Relaxed crystal structures

KLiNi2O4 (C2/m), relaxed in r2SCAN+U:
{"group": "C2/m", "cell": {"a": 5.338, "b": 2.84, "c": 11.313, "beta": 111.01}, "sites": [["Li", "2b", 0, 0.5, 0], ["K", "2d", 0, 0.5, 0.5], ["Ni", "4i", 0.9728, 0, 0.2196], ["O", "4i", 0.2602, 0, 0.1212], ["O", "4i", 0.6877, 0, 0.3157]]}

KLiNi2O4 (C2/m), relaxed in r2SCAN:
{"group": "C2/m", "cell": {"a": 5.337, "b": 2.83, "c": 11.277, "beta": 111.01}, "sites": [["Li", "2b", 0, 0.5, 0], ["K", "2d", 0, 0.5, 0.5], ["Ni", "4i", 0.9715, 0, 0.2195], ["O", "4i", 0.2588, 0, 0.1217], ["O", "4i", 0.6864, 0, 0.3151]]}

KLiNi2O4 (Cmcm), relaxed in r2SCAN+U:
{"group": "Cmcm", "cell": {"a": 2.839, "b": 5.336, "c": 21.112}, "sites": [["Li", "4a", 0, 0, 0], ["K", "4c", 0, 0.6203, 0.25], ["Ni", "8f", 0, 0.3059, 0.1098], ["O", "8f", 0, 0.668, 0.0606], ["O", "8f", 0, 0.9478, 0.1579]]}

KLiNi2O4 (P21/c), relaxed in r2SCAN+U:
{"group": "P2_1/c", "cell": {"a": 10.99, "b": 3.015, "c": 5.02, "beta": 106.09}, "sites": [["Li", "2c", 0, 0.5, 0], ["K", "2d", 0.5, 0.5, 0], ["Ni", "4e", 0.2192, 0.0006, 0.9827], ["O", "4e", 0.1219, 0.0552, 0.244], ["O", "4e", 0.3141, 0.9552, 0.7185]]}
